Relaxed point defects in Sr2ScO3F (P4/nmm)

Each is one defect in a periodic cell, named by the atoms that it adds and removes. Nearby atoms may have rearranged, and its site needn't be the most stable one. Unless it was free, the lattice is the bulk crystal's, which may come from another functional.

Sr in place of one F atom (F15O48Sc16Sr33, charge -1), relaxed in r2SCAN:
112
Lattice="8.0889 8.0889 0 -8.0889 8.0889 0 0 0 12.8762" pbc="T T T"
O 2.769 3.05 1.038
O -0.657 3.157 0.981
O 3.403 7.081 1.025
O 2.693 11.124 0.961
O -0.729 11.253 1.01
O -1.498 7.098 1.051
O -0.949 15.145 1.134
Sr 1.016 1.12 1.235
O -5.075 7.207 1.154
Sr 1.007 13.159 1.244
Sr 1.052 5.036 1.32
Sr -3.133 5.17 1.338
Sr -3.134 9.106 1.349
Sr 0.966 9.213 1.323
Sr 5.17 9.002 1.376
Sr -2.91 13.265 1.354
Sc -0.991 3.146 2.93
Sc 3.031 11.085 2.904
O -3.028 3.056 2.988
Sc 3.027 3.134 3.02
Sc -1.118 7.118 3.001
O 0.984 7.123 3.011
Sc 3.096 7.114 2.993
Sc -0.994 11.135 2.974
O -0.919 1.108 3.139
O -3.022 11.197 3.065
Sc -5.122 7.118 3.18
O -1.098 9.118 3.234
O 2.964 13.125 3.169
Sc -0.911 15.215 3.212
O 3.091 9.101 3.343
O -1.095 5.134 3.357
O 3.078 5.136 3.378
O -5.117 9.189 3.361
O 1.025 10.953 3.393
O -0.9 13.144 3.368
O 1.009 3.292 3.46
O 5.128 7.12 3.46
O -3.128 7.128 3.639
O -7.047 7.083 3.924
Sr 0.917 1.384 4.812
Sr 0.987 8.995 4.839
Sr 1.096 12.755 4.849
Sr -3.097 4.971 4.884
Sr 0.995 5.283 4.85
Sr 5.124 9.237 4.893
Sr -3.055 9.28 4.892
Sr -2.935 13.165 4.933
F -1.393 3.16 5.47
F 2.612 7.144 5.548
F -0.624 7.16 5.539
F -1.11 10.854 5.46
F 3.288 11.167 5.483
F -4.552 11.305 5.526
F -5.058 6.164 5.819
F -0.912 13.433 6.387
Sr 0.888 15.126 6.527
F 0.992 4.922 7.336
F -2.817 8.752 7.297
F 1.137 9.408 7.32
F -2.768 5.355 7.36
F 4.656 5.467 7.385
F 4.643 8.956 7.383
F 1.248 12.641 7.378
Sr 2.971 3.136 7.948
Sr -0.886 11.231 7.938
Sr -0.971 3.084 7.959
Sr -1.018 7.108 8.007
Sr 2.975 7.163 8.025
Sr 3.019 11.069 8.005
Sr -4.635 7.18 8.057
Sr 6.529 7.155 8.052
O -7.098 7.101 8.955
O -3.02 11.179 9.249
O -3.031 3.07 9.377
O 0.988 7.125 9.387
O -5.012 5.148 9.502
O 7.028 9.099 9.55
O -0.99 9.201 9.465
O -1.034 13.23 9.529
O -1.004 5.067 9.588
O 3.005 5.072 9.643
O -5.005 9.112 9.626
O 0.996 3.044 9.67
Sc -7.076 9.073 9.658
O 3 9.169 9.709
Sc 1.034 13.25 9.72
O -2.926 7.142 9.8
O 1.016 11.195 9.793
Sc -3.01 5.07 9.863
Sc 0.997 5.1 9.854
Sc 5.023 5.051 9.881
O 4.932 7.125 9.854
Sc 0.978 9.137 9.899
Sc -2.978 9.216 9.863
Sc 5.026 9.186 9.953
Sr -1.027 3.067 11.504
Sr -5.026 11.131 11.515
Sr -1.047 11.195 11.527
Sr 3.088 11.212 11.51
Sr -0.987 7.083 11.578
Sr 2.92 7.099 11.551
Sr -5.103 7.16 11.569
Sr -0.912 15.22 11.557
O -7.086 8.831 11.71
O 1.061 13.558 11.714
O -3.095 4.868 11.841
O 0.983 5.348 11.834
O -2.995 9.455 11.837
O -3 12.867 11.845
O 0.881 8.826 11.857
O 5.146 9.449 11.901

Sr in place of one F atom (F15O48Sc16Sr33, charge -3), relaxed in r2SCAN:
112
Lattice="8.0889 8.0889 0 -8.0889 8.0889 0 0 0 12.8762" pbc="T T T"
O -1.078 6.706 0.989
O -4.933 7.422 1.013
O 3.211 7.369 0.966
O -4.934 10.78 1.013
O 3.212 10.833 0.966
O -1.078 11.492 0.989
O -1.001 2.995 1.13
O 7.091 7.118 1.129
Sr -2.893 4.912 1.343
Sr 5.198 5.201 1.343
Sr -6.98 9.102 1.25
Sr -3.033 9.101 1.295
Sr 1.159 9.102 1.332
Sr 5.144 9.099 1.26
Sr 0.911 4.916 1.383
Sr 0.914 13.282 1.383
Sc -0.983 7.015 2.942
Sc 3.04 7.074 2.914
Sc 3.041 11.126 2.915
Sc -0.982 11.185 2.943
O 3.068 5.049 3.012
O -5.019 5.063 3.013
Sc -4.936 7.098 2.977
O -0.963 9.1 3.01
Sc -4.937 11.103 2.977
O 1.113 2.92 3.145
O 1.021 7.027 3.139
O -6.975 7.192 3.144
O 1.022 11.173 3.138
Sc -0.96 2.948 3.273
Sc 7.13 7.163 3.271
O 2.886 9.1 3.304
O -0.953 5.014 3.394
O -2.948 7.031 3.425
O 5.039 7.124 3.36
O 5.039 11.076 3.36
O -2.947 11.171 3.423
O -0.952 13.187 3.392
O -4.798 9.101 3.534
O 6.992 9.1 3.908
Sr -6.76 9.099 4.83
Sr 0.959 9.098 4.827
Sr -2.968 4.97 4.932
Sr 1.126 5.027 4.885
Sr 5.122 5.143 4.933
Sr -2.773 9.101 4.856
Sr 4.561 9.099 4.915
Sr 1.128 13.173 4.885
F 2.66 7.134 5.446
F 2.658 11.062 5.449
F 3.161 3.616 5.536
F -4.927 6.5 5.535
F -0.863 7.461 5.535
F -0.855 10.741 5.532
F -2.859 2.961 6.392
F 5.232 7.151 6.395
Sr 7.005 9.1 6.478
F 0.878 5.426 7.395
F -2.648 5.469 7.387
F -3.038 9.103 7.355
F 1.244 9.096 7.408
F -2.649 12.727 7.387
F 0.879 12.777 7.396
F 4.389 9.1 7.576
Sr -4.981 7.129 7.941
Sr 3.052 7.113 7.949
Sr -4.979 11.072 7.94
Sr 3.053 11.086 7.949
Sr -0.934 3.519 7.997
Sr -0.904 7.128 8.022
Sr -0.903 11.073 8.022
Sr -0.933 14.679 7.998
O -1.008 1.012 8.941
O -4.998 5.062 9.329
O 3.092 5.051 9.33
O -0.947 9.101 9.428
O -2.956 3.075 9.542
O 5.136 7.035 9.545
Sc 0.983 1.011 9.59
O 1.017 3.081 9.552
O -3.003 7.102 9.602
O 1.113 7.101 9.648
O -3.006 11.097 9.607
O 1.115 11.097 9.648
O 1.014 15.118 9.556
O -5.034 9.098 9.67
Sc 5.146 9.1 9.717
O -0.942 5.177 9.798
Sc -2.988 9.099 9.83
O -0.942 13.021 9.801
Sc -3.01 5.094 9.86
Sc 1.117 5.084 9.905
Sc 1.069 9.099 9.948
O 3.102 9.098 9.948
Sc -3.01 13.105 9.864
Sc 1.118 13.115 9.908
Sr -0.923 2.939 11.543
Sr 3.141 7 11.508
Sr -5.022 7.082 11.512
Sr -1.013 7.16 11.537
Sr 7.163 7.176 11.542
Sr -1.012 11.035 11.538
Sr -5.027 11.116 11.511
Sr 3.143 11.198 11.508
O 0.78 1.013 11.697
O 5.527 9.103 11.713
O -3.251 5.05 11.83
O 4.834 5.059 11.833
O -2.776 9.096 11.813
O 1.354 4.984 11.876
O 0.678 9.098 11.896
O 1.362 13.215 11.877

Sr in place of one F atom (F15O48Sc16Sr33, charge +2, atomic moments summing to 0.3 μB), loosely relaxed in r2SCAN:
112
Lattice="8.0889 8.0889 0 -8.0889 8.0889 0 0 0 12.8762" pbc="T T T"
O -1.021 2.657 1.031
O 2.997 3.331 1.003
O -1.058 7.424 1.048
O -0.993 10.851 0.984
O 3.017 11.549 1.024
O 3.115 6.764 1.073
O -5.29 6.906 1.185
O 7.25 7.316 1.191
Sr 1.02 13.167 1.236
Sr 0.985 1.033 1.25
Sr 1.063 5.096 1.32
Sr 5.031 5.057 1.335
Sr -3.011 9.125 1.337
Sr 0.963 9.095 1.319
Sr -3.155 5.157 1.37
Sr 5.164 9.034 1.368
Sc -1.03 11.051 2.941
Sc -1.054 3.052 2.968
Sc 3.036 3.131 2.964
Sc 3.068 7.047 3.045
Sc -1.043 7.144 3.013
O 3.106 9.101 3.045
Sc 3.043 11.154 2.963
O -1.087 5.098 3.054
O -0.921 13.113 3.124
O 0.986 3.213 3.234
Sc -5.142 7.089 3.177
O -5.167 9.164 3.183
O 1.01 10.968 3.228
O -3.04 11.135 3.238
Sc -0.947 15.194 3.181
O -3.102 7.126 3.341
O 1.011 7.098 3.284
O -3.05 3.074 3.364
O 5.118 7.061 3.444
O -1.002 1.06 3.609
O 3.048 5.076 3.604
O -1.046 9.107 3.581
O 2.972 13.142 3.599
O -7.091 7.117 3.987
Sr 1.068 1.473 4.773
Sr 0.883 12.717 4.757
Sr -2.929 5.099 4.852
Sr 0.906 5.154 4.862
Sr 1.087 9.049 4.859
Sr 4.905 9.147 4.857
Sr -3.098 9.181 4.887
Sr -2.972 13.067 4.895
F -0.9 3.434 5.532
F 2.902 10.769 5.525
F -0.983 6.748 5.557
F 2.962 7.473 5.555
F -4.949 10.897 5.57
F -1.125 11.329 5.562
F -4.786 7.443 5.698
F -1.107 14.518 5.762
Sr -7.025 7.077 6.425
F 1.345 12.9 7.18
F -3.293 5.006 7.305
F 1.397 5.121 7.327
F 0.629 9.108 7.334
F 5.256 9.183 7.313
F 4.684 5.211 7.364
F -2.685 8.981 7.372
Sr -1.097 2.984 7.985
Sr 3.057 3.184 8.029
Sr 2.961 7.008 8.021
Sr -0.933 7.208 8.03
Sr -0.989 11.037 8.033
Sr 3.079 11.227 7.989
Sr -4.575 7.079 8.131
Sr 6.627 7.158 8.093
O -7.066 7.122 8.851
O -1.009 5.054 9.268
O -5.021 9.108 9.342
O 3.025 9.15 9.27
O -1.032 13.208 9.313
O 0.97 2.982 9.453
O -3.009 11.149 9.521
O -3.043 3.06 9.604
O 1.014 7.096 9.599
O 1.055 11.221 9.556
O -5.009 5.209 9.699
O -2.85 7.122 9.682
O 4.889 7.087 9.66
Sc -7.07 9.045 9.715
O 7.034 9.024 9.68
Sc 1.008 13.264 9.703
Sc 0.959 5.036 9.842
O 3.01 4.992 9.846
Sc -2.957 5.069 9.913
Sc 4.974 9.134 9.9
O -0.975 9.205 9.852
Sc 1.073 9.156 9.874
Sc -3.029 13.143 9.929
Sc -3.022 9.161 9.953
Sr -5.149 11.025 11.519
Sr -0.915 11.283 11.507
Sr -1.043 3.06 11.559
Sr -0.977 7.03 11.56
Sr -5.066 7.118 11.647
Sr 3.027 7.146 11.569
Sr 7.061 7.106 11.642
Sr 3.058 11.129 11.552
O -6.902 8.919 11.711
O 0.82 13.428 11.695
O 0.665 4.993 11.812
O 1.393 9.156 11.832
O -2.763 5.061 11.877
O -3.445 9.126 11.879
O 4.804 9.129 11.87
O -2.633 13.179 11.866

Sr in place of one F atom (F15O48Sc16Sr33, charge -2, atomic moments summing to 0.3 μB), relaxed in r2SCAN:
112
Lattice="8.0889 8.0889 0 -8.0889 8.0889 0 0 0 12.8762" pbc="T T T"
O 2.753 3.131 1.008
O -0.643 3.165 0.978
O 3.368 7.067 1.004
O 2.685 11.164 0.964
O -0.734 11.264 1.004
O -1.507 7.087 1.051
O -5.057 7.154 1.148
O -0.941 15.142 1.123
Sr 1.036 1.125 1.24
Sr 1.041 5.057 1.307
Sr -3.16 5.179 1.338
Sr 5.189 5.197 1.35
Sr 0.969 9.23 1.328
Sr 1.007 13.184 1.254
Sr 5.179 8.99 1.38
Sr -3.147 9.091 1.355
Sc -0.986 3.147 2.927
Sc 3.027 11.097 2.908
O -3.026 3.049 2.967
Sc 3.026 3.163 2.987
Sc -1.128 7.116 3.003
O 0.971 7.129 3.013
Sc 3.081 7.121 2.97
Sc -1.007 11.139 2.969
O -0.893 1.111 3.12
O -3.03 11.207 3.057
Sc -5.124 7.128 3.207
O -1.111 9.118 3.206
O -5.13 9.211 3.208
O 2.969 13.126 3.208
Sc -0.907 15.221 3.237
O 3.077 9.106 3.307
O -1.097 5.132 3.376
O 3.07 5.156 3.394
O 5.112 7.133 3.373
O 1.016 10.959 3.38
O -0.921 13.144 3.373
O 1.012 3.303 3.467
O -3.126 7.121 3.648
O -7.043 7.055 3.925
Sr 0.977 1.389 4.82
Sr 0.981 9.01 4.836
Sr -3.12 4.955 4.892
Sr 1.001 5.291 4.853
Sr 5.12 9.217 4.888
Sr -3.1 9.284 4.901
Sr 1.051 12.728 4.892
Sr -2.942 13.222 4.939
F -1.453 3.144 5.485
F 2.635 7.169 5.541
F -1.049 10.79 5.464
F 3.272 11.068 5.467
F -4.565 11.319 5.513
F -0.599 7.173 5.55
F -5.129 5.791 6.018
F -0.92 13.356 6.425
Sr 0.913 15.18 6.495
F -2.743 8.821 7.335
F 1.146 9.384 7.336
F 1.007 4.966 7.354
F -2.711 5.388 7.352
F 4.643 5.45 7.403
F 4.659 8.98 7.397
F 1.174 12.558 7.453
Sr 2.96 3.126 7.941
Sr -0.907 11.211 7.942
Sr -0.964 3.085 7.952
Sr -0.996 7.127 8.014
Sr -4.602 7.184 8.007
Sr 2.984 7.175 8.024
Sr 6.558 7.166 8.034
Sr 3.025 11.078 7.992
O -7.081 7.094 8.947
O -3.023 11.185 9.266
O -3.023 3.075 9.375
O 1.003 7.134 9.393
O -5.005 5.139 9.486
O -0.985 9.202 9.512
O -1.034 13.233 9.542
O -1 5.078 9.585
Sc -7.072 9.075 9.626
O -5.001 9.122 9.58
O 7.03 9.093 9.597
O 0.997 3.054 9.704
O 3.004 5.074 9.655
O 3.004 9.18 9.705
Sc 1.038 13.245 9.702
O -2.923 7.146 9.796
O 4.931 7.134 9.829
O 1.014 11.19 9.843
Sc -3.006 5.076 9.854
Sc 0.998 5.106 9.853
Sc 5.023 5.064 9.87
Sc 0.986 9.144 9.917
Sc -2.984 9.217 9.859
Sc 5.028 9.191 9.955
Sr -1.025 3.067 11.498
Sr 2.916 7.097 11.539
Sr -5.028 11.137 11.496
Sr -1.058 11.209 11.521
Sr 3.088 11.226 11.512
Sr -0.883 15.218 11.544
Sr -0.987 7.089 11.578
Sr -5.106 7.162 11.553
O -7.052 8.83 11.706
O 1.073 13.563 11.708
O -3.091 4.876 11.833
O 0.964 5.374 11.83
O -3.026 9.452 11.839
O -2.994 12.888 11.837
O 0.896 8.811 11.872
O 5.123 9.462 11.906

Sr in place of one O atom (F16O47Sc16Sr33, charge +2), loosely relaxed in r2SCAN:
112
Lattice="8.0889 8.0889 0 -8.0889 8.0889 0 0 0 12.8762" pbc="T T T"
Sr -5.055 9.099 0.004
O 3.038 3.307 0.913
O -5.059 6.802 0.913
O 3.026 6.897 1.113
O 3.037 11.302 1.113
O -1.309 2.94 1.164
O -0.713 7.168 1.164
O 6.787 7.167 1.164
O -0.72 11.035 1.164
Sr -3.072 4.991 1.315
Sr 1.049 5.116 1.315
Sr 5.019 5.12 1.314
Sr 1.116 9.1 1.349
Sr 4.947 9.099 1.348
Sr 1.049 13.083 1.313
Sr 0.408 1.011 1.535
Sr -2.427 9.1 1.535
Sc -5.056 7.143 2.886
Sc -5.055 11.056 2.886
Sc 3.033 7.019 3.146
O 3.032 9.1 3.139
Sc 3.033 11.181 3.145
O 0.995 2.93 3.206
Sc -1.11 3.055 3.181
Sc -0.912 7.055 3.181
Sc 6.979 7.054 3.182
O -7.094 7.181 3.209
O -3.017 7.18 3.205
O -3.017 11.019 3.208
Sc -0.913 11.144 3.182
O 3.034 4.952 3.439
O -5.056 5.158 3.439
O -1.011 5.055 3.454
O -0.872 9.099 3.501
O 6.94 9.099 3.5
O -1.012 13.144 3.458
O -3.082 3.125 3.623
O 1.06 6.984 3.624
O 5.007 6.985 3.621
O 1.06 11.216 3.621
Sr 1.053 4.851 4.886
Sr -3.074 5.257 4.886
Sr -7.074 9.1 4.92
Sr -3.037 9.098 4.92
Sr -3.074 12.942 4.886
Sr 1.053 13.347 4.886
Sr 1.145 9.099 4.951
Sr 4.922 9.1 4.952
F -5.056 7.35 5.448
F -5.057 10.85 5.448
F -0.607 3.013 5.58
F -1.416 7.097 5.58
F 3.036 7.463 5.602
F 3.031 10.737 5.601
F -1.415 11.097 5.58
F -0.607 15.191 5.58
F 1.411 4.935 7.317
F 4.654 4.932 7.316
F -3.433 5.176 7.317
F 0.542 9.094 7.311
F 5.527 9.103 7.31
F 1.413 13.266 7.316
F -6.815 9.095 7.475
F -3.299 9.104 7.475
Sr -0.91 2.883 8.01
Sr 3.034 3.033 7.955
Sr 3.031 6.981 7.973
Sr -5.055 7.077 7.955
Sr -1.111 7.226 8.009
Sr 7.182 7.227 8.009
Sr -1.114 10.972 8.009
Sr 3.036 11.218 7.973
O -1.011 5.054 9.157
O -1.011 13.143 9.156
O 3.034 9.099 9.278
O -2.98 3.015 9.423
O 0.959 7.094 9.423
O 5.109 7.094 9.411
O 0.96 11.104 9.409
O 1.094 3.023 9.566
O -6.995 7.086 9.57
O -3.115 7.087 9.565
O -3.115 11.112 9.57
O -0.979 1.009 9.677
Sc -2.966 5.015 9.72
Sc 0.945 5.094 9.719
O 3.033 5.182 9.664
O -1.043 9.1 9.676
O 3.034 13.016 9.664
Sc 0.945 13.103 9.718
Sc -2.966 13.184 9.719
Sc 1.021 9.1 9.758
Sc 5.047 9.098 9.76
Sc -7.057 9.099 10.04
Sc -3.054 9.099 10.04
O -5.055 9.099 10.358
Sr 3.034 3.531 11.355
Sr -5.055 6.578 11.355
Sr 3.033 7.181 11.519
Sr 3.034 11.017 11.519
Sr -1.051 3.044 11.602
Sr -0.971 7.065 11.601
Sr 7.032 7.068 11.601
Sr -0.965 11.129 11.601
O -2.842 5.03 11.743
O 0.822 5.081 11.743
O 0.827 13.108 11.741
O -2.845 13.176 11.743
O 1.25 9.106 11.77
O 4.818 9.092 11.77
O 0.715 1.013 12.03
O -2.736 9.096 12.03

Sr in place of one O atom (F16O47Sc16Sr33, charge +4), relaxed in r2SCAN:
112
Lattice="8.0889 8.0889 0 -8.0889 8.0889 0 0 0 12.8762" pbc="T T T"
Sr -5.052 9.081 0.373
O -1.267 2.889 1.123
O 3.032 3.3 1.084
O -5.057 6.773 1.073
O 3.033 6.845 1.14
O -0.754 7.231 1.122
O 6.825 7.228 1.121
O -0.752 10.984 1.123
O 3.031 11.349 1.138
Sr -3.034 4.959 1.278
Sr 1.008 5.151 1.282
Sr 5.057 5.15 1.286
Sr 1.159 9.101 1.319
Sr 4.908 9.099 1.321
Sr 1.01 13.052 1.278
Sr 0.28 1.02 1.395
Sr -2.294 9.113 1.395
Sc -1.093 3.034 3.147
Sc 3.035 3.176 3.099
Sc -5.055 6.931 3.087
Sc -0.935 7.084 3.144
Sc 7.002 7.082 3.143
Sc -0.925 11.125 3.149
Sc 3.033 7.038 3.152
O -7.034 7.353 3.236
O -3.079 7.362 3.231
O 3.033 9.098 3.151
Sc 3.034 11.161 3.15
O 1.047 2.782 3.255
O -1.021 5.06 3.261
O -3.065 10.877 3.252
O -1.001 13.15 3.266
O -3.063 3.104 3.539
O 1.037 7.002 3.539
O 5.03 7.003 3.533
O -0.87 9.104 3.539
O 6.941 9.102 3.539
O 1.043 11.197 3.543
O 3.035 5.006 3.683
O -5.053 5.105 3.682
Sr 0.877 1.009 5.007
Sr 0.911 5.014 4.957
Sr -2.938 5.088 4.964
Sr -2.897 9.101 5.008
Sr 1.152 9.101 4.953
Sr 4.919 9.097 4.953
Sr -2.931 13.107 4.959
Sr 0.918 13.183 4.963
F -5.05 10.578 5.35
F -5.06 7.604 5.356
F -0.853 3.245 5.542
F -1.202 6.887 5.536
F -1.17 11.333 5.543
F -0.832 14.971 5.538
F 3.039 7.426 5.576
F 3.038 10.772 5.579
F 1.382 4.925 7.328
F 4.686 4.939 7.331
F -3.404 5.175 7.335
F 0.517 9.105 7.306
F 5.549 9.093 7.306
F 1.379 13.255 7.335
F 0.821 1.014 7.427
F -2.847 9.105 7.428
Sr -0.94 2.885 8.025
Sr 3.034 6.98 7.982
Sr -5.056 7.093 7.978
Sr -1.084 7.224 8.023
Sr 7.148 7.22 8.026
Sr -1.083 10.978 8.025
Sr -5.055 11.106 7.983
Sr 3.034 11.214 7.984
O -1.011 5.054 9.218
O 3.034 9.097 9.247
O -1.012 13.142 9.224
O -2.995 3.016 9.448
O 0.974 7.089 9.441
O 5.091 7.089 9.446
O 0.974 11.106 9.447
O -5.056 9.099 9.463
O 1.055 3.028 9.587
O -7.031 7.078 9.58
O -3.081 7.079 9.578
O -3.079 11.118 9.589
Sc -2.986 5.029 9.721
Sc 0.964 5.078 9.724
O 3.032 5.124 9.686
Sc 0.965 13.116 9.722
O 3.034 13.068 9.686
Sc -2.989 13.168 9.729
O -0.985 1.005 9.814
O -1.037 9.098 9.811
Sc 1.038 9.097 9.797
Sc 5.028 9.096 9.8
Sc -7.027 9.097 9.958
Sc -3.084 9.097 9.959
Sr 3.029 3.448 11.418
Sr -5.055 6.652 11.409
Sr -1.057 3.101 11.517
Sr -0.972 7.011 11.521
Sr 3.032 7.145 11.524
Sr 3.034 11.044 11.522
Sr -0.964 11.189 11.517
Sr -1.049 15.095 11.521
O -2.839 5.05 11.753
O 0.817 5.059 11.757
O 1.31 9.093 11.79
O 4.753 9.097 11.792
O -2.841 13.148 11.761
O 0.822 13.135 11.754
O -6.961 9.096 11.985
O -3.145 9.087 11.986

Sr in place of one O atom (F16O47Sc16Sr33, charge +3, atomic moments summing to 0.4 μB), loosely relaxed in r2SCAN:
112
Lattice="8.0889 8.0889 0 -8.0889 8.0889 0 0 0 12.8762" pbc="T T T"
O 3.037 3.254 0.946
O -5.059 6.856 0.945
O 3.03 6.883 1.111
O 3.035 11.317 1.111
O -1.299 2.932 1.164
O -0.723 7.178 1.165
O 6.792 7.176 1.165
O -0.725 11.024 1.165
Sr -3.056 4.976 1.301
Sr 1.034 5.135 1.301
Sr 5.034 5.133 1.3
Sr 1.13 9.098 1.33
Sr 4.937 9.101 1.33
Sr 1.032 13.067 1.3
Sr 0.381 1.009 1.509
Sr -2.404 9.101 1.509
Sc -5.055 7.085 2.928
Sc -5.055 11.114 2.928
Sc 3.033 7.027 3.137
O 3.033 9.099 3.134
Sc 3.034 11.172 3.137
O 1.014 2.859 3.23
Sc -1.112 3.047 3.179
Sc -0.909 7.063 3.179
Sc 6.977 7.063 3.181
O -7.074 7.252 3.233
O -3.036 7.251 3.23
O -3.037 10.948 3.234
Sc -0.91 11.137 3.181
O 3.033 4.949 3.444
O -1.011 5.055 3.431
O -5.055 5.161 3.444
O -1.011 13.144 3.436
O -0.856 9.099 3.505
O 6.923 9.099 3.506
O -3.081 3.131 3.61
O 1.059 6.978 3.611
O 5.008 6.979 3.609
O 1.059 11.221 3.609
Sr 1.032 4.867 4.892
Sr -3.054 5.241 4.892
Sr -3.054 12.956 4.893
Sr 1.033 13.332 4.893
Sr 0.942 1.012 4.982
Sr -2.964 9.098 4.981
Sr 1.156 9.099 4.954
Sr 4.912 9.099 4.955
F -5.054 7.429 5.392
F -5.057 10.772 5.392
F -0.628 3.03 5.576
F -1.395 7.08 5.576
F 3.035 7.447 5.587
F 3.032 10.753 5.587
F -1.395 11.113 5.576
F -0.628 15.174 5.576
F 1.411 4.928 7.308
F 4.653 4.929 7.308
F -3.432 5.182 7.308
F 0.534 9.095 7.305
F 5.535 9.102 7.306
F 1.415 13.27 7.308
F -6.824 9.096 7.484
F -3.288 9.103 7.484
Sr -0.915 2.884 8.019
Sr 3.033 3.036 7.951
Sr 3.031 6.982 7.973
Sr -5.055 7.074 7.951
Sr -1.107 7.225 8.019
Sr 7.176 7.225 8.019
Sr -1.109 10.973 8.019
Sr 3.036 11.217 7.972
O -1.01 5.054 9.171
O -1.011 13.143 9.169
O 3.034 9.099 9.278
O -2.981 3.017 9.424
O 0.96 7.093 9.425
O 5.107 7.093 9.415
O 0.961 11.106 9.414
O 1.099 3.022 9.566
O -6.99 7.087 9.568
O -3.12 7.088 9.565
O -3.121 11.111 9.568
O -0.978 1.009 9.682
Sc -2.97 5.017 9.723
Sc 0.948 5.093 9.723
O 3.033 5.179 9.659
O -1.044 9.1 9.681
O 3.034 13.019 9.658
Sc 0.949 13.104 9.722
Sc -2.97 13.183 9.722
Sc 1.021 9.1 9.758
Sc 5.046 9.098 9.759
Sc -7.054 9.099 10.04
Sc -3.056 9.099 10.039
O -5.055 9.099 10.388
Sr 3.034 3.54 11.361
Sr -5.055 6.569 11.361
Sr 3.032 7.181 11.507
Sr 3.035 11.018 11.507
Sr -1.055 3.04 11.588
Sr -0.967 7.069 11.588
Sr 7.031 7.07 11.589
Sr -0.963 11.128 11.589
O -2.847 5.035 11.749
O 0.826 5.075 11.749
O 0.831 13.114 11.748
O -2.851 13.172 11.748
O 1.255 9.105 11.768
O 4.813 9.093 11.768
O 0.712 1.012 12.03
O -2.733 9.097 12.029
Sr -5.055 9.099 12.851

Sr in place of one Sc atom (F16O48Sc15Sr33, charge -1), loosely relaxed in r2SCAN:
112
Lattice="8.0889 8.0889 0 -8.0889 8.0889 0 0 0 12.8762" pbc="T T T"
O -0.98 10.838 1.049
O -1.022 2.717 1.076
O 3.026 3.375 1.093
O -4.964 6.75 1.145
O 3.007 6.757 1.102
O -1.061 7.372 1.076
O 7.021 7.393 1.102
O 2.971 11.471 1.091
Sr 1.038 5.045 1.332
Sr -3.019 9.104 1.304
Sr 1.052 13.213 1.318
Sr 0.975 0.997 1.36
Sr -3.057 5.039 1.352
Sr 4.996 5.068 1.367
Sr 0.949 9.098 1.36
Sr 5.068 9.104 1.372
Sc -1.015 11.095 3.035
Sc -1.014 2.984 3.057
Sc 3.027 3.076 3.067
O -1.013 5.049 3.08
Sc -5.039 7.041 3.123
Sc 3.012 7.046 3.079
Sc -1.022 7.117 3.061
Sc 7.063 7.124 3.081
O -5.041 9.106 3.091
O 3.013 9.111 3.088
Sc 3.012 11.176 3.075
O -1.018 13.152 3.083
O -3.035 11.136 3.322
O 1.004 3.029 3.376
O -7.082 7.084 3.356
O -3.021 7.076 3.442
O 0.994 7.084 3.393
O 5.037 7.087 3.393
O 0.996 11.131 3.419
O 5.046 11.118 3.35
O 3.019 5.062 3.648
O -1.011 9.108 3.599
O 7.069 9.103 3.664
O 3.026 13.142 3.701
Sr -2.904 5.03 4.878
Sr 0.89 5.055 4.882
Sr -6.971 9.108 4.898
Sr -3.109 9.144 4.89
Sr 1.104 9.114 4.91
Sr 4.943 9.106 4.904
Sr -2.948 13.141 4.878
Sr 0.862 13.134 4.893
F -5.05 7.458 5.499
F -5.023 10.804 5.521
F -1.123 11.478 5.53
F -1.051 14.75 5.537
F -1.027 3.442 5.564
F -0.997 6.672 5.571
F 3.031 7.492 5.564
F 3.077 10.698 5.56
F 0.194 1.045 7.099
F 1.449 5.266 7.238
F -2.301 9.1 7.169
F 1.165 12.508 7.206
F -3.348 4.884 7.285
F 4.75 5.212 7.314
F 0.779 9.148 7.367
F 5.226 9.098 7.364
Sr 3.091 3.278 7.937
Sr -4.87 6.865 7.863
Sr -1.108 2.935 8.01
Sr 3.035 7.049 8.024
Sr 6.918 7.149 7.963
Sr -0.919 7.181 7.999
Sr -0.9 11.074 7.994
Sr 3.039 11.142 8.02
O -4.779 9.103 8.696
O 1.053 14.917 8.792
O 1.02 3.16 9.246
O -1.021 5.065 9.271
O 2.995 9.115 9.331
O -1.031 13.163 9.385
O -2.968 7.065 9.502
O -2.995 11.152 9.486
O 1.016 7.087 9.56
O 4.978 7.075 9.611
Sr -6.929 8.989 9.635
O 5.035 11.116 9.611
O -5.028 5.053 9.728
Sc -3.052 9.111 9.717
O 1.009 11.14 9.739
Sc 0.971 5.052 9.828
O 3.031 5.063 9.826
O -0.993 9.115 9.759
Sc 0.996 13.196 9.784
Sc -2.986 5.053 9.864
O 6.951 9.045 9.904
Sc 1.039 9.104 9.899
Sc 4.967 9.094 9.926
Sc -3.012 13.148 9.896
Sr -1.014 7.046 11.541
Sr -1.058 11.144 11.507
Sr -1.023 3.047 11.552
Sr 7.006 7.05 11.597
Sr 2.991 7.107 11.584
Sr -5.055 11.062 11.609
Sr 3.014 11.09 11.566
Sr -5.011 7.071 11.667
O -3.309 9.125 11.741
O 0.695 4.984 11.823
O -2.754 5.078 11.848
O 0.863 13.514 11.784
O 1.267 9.034 11.878
O 4.658 9.1 11.904
O -2.735 13.117 11.877
O -6.54 9.06 11.97
